Relaxed crystal structures

BaTa2O6 (P-62c), relaxed in PBE:
{"group": "P-62c", "cell": {"a": 5.844, "c": 9.902}, "sites": [["Ba", "2d", "2/3", "1/3", 0.25], ["Ta", "4f", "1/3", "2/3", 0.1071], ["O", "6g", 0.5085, 0, 0], ["O", "6h", 0.1482, 0.3841, 0.25]]}

BaTaNbO6 (P-31m), relaxed in PBE:
{"group": "P-31m", "cell": {"a": 5.381, "c": 11.456}, "sites": [["Ba", "2e", 0, 0, 0.2505], ["Ta", "2c", "1/3", "2/3", 0], ["Nb", "2d", "1/3", "2/3", 0.5], ["O", "6k", 0.3928, 0, 0.0981], ["O", "6k", 0.3951, 0, 0.5984]]}

BaTaNbO6 (P312), relaxed in PBE:
{"group": "P312", "cell": {"a": 5.381, "c": 5.728}, "sites": [["Ba", "1a", 0, 0, 0], ["Ta", "1d", "1/3", "2/3", 0.5], ["Nb", "1f", "2/3", "1/3", 0.5], ["O", "6l", 0.3937, 0, 0.3036]]}

Ba2ScTaO6 (Fm-3m), relaxed in PBE:
{"group": "Fm-3m", "cell": {"a": 8.289}, "sites": [["Ba", "8c", 0.25, 0.25, 0.25], ["Ta", "4a", 0, 0, 0], ["Sc", "4b", 0.5, 0.5, 0.5], ["O", "24e", 0.2428, 0, 0]]}

Ba3Hf4O11 (Cmmm), relaxed in PBE:
{"group": "Cmmm", "cell": {"a": 4.202, "b": 30.175, "c": 4.164}, "sites": [["Ba", "2c", 0.5, 0, 0.5], ["Ba", "4j", 0.5, 0.1402, 0.5], ["Hf", "4i", 0, 0.0698, 0], ["Hf", "4i", 0, 0.2088, 0], ["O", "2a", 0, 0, 0], ["O", "4i", 0, 0.1399, 0], ["O", "4i", 0.5, 0.0707, 0], ["O", "4j", 0, 0.0689, 0.5], ["O", "4i", 0.5, 0.2186, 0], ["O", "4j", 0, 0.2008, 0.5]]}

Ba2Hf3O8 (Cmmm), relaxed in PBE:
{"group": "Cmmm", "cell": {"a": 4.199, "b": 21.766, "c": 4.149}, "sites": [["Ba", "4j", 0.5, 0.0975, 0.5], ["Hf", "2a", 0, 0, 0], ["Hf", "4i", 0, 0.1929, 0], ["O", "2b", 0.5, 0, 0], ["O", "2d", 0, 0, 0.5], ["O", "4i", 0, 0.0971, 0], ["O", "4i", 0.5, 0.2065, 0], ["O", "4j", 0, 0.1816, 0.5]]}
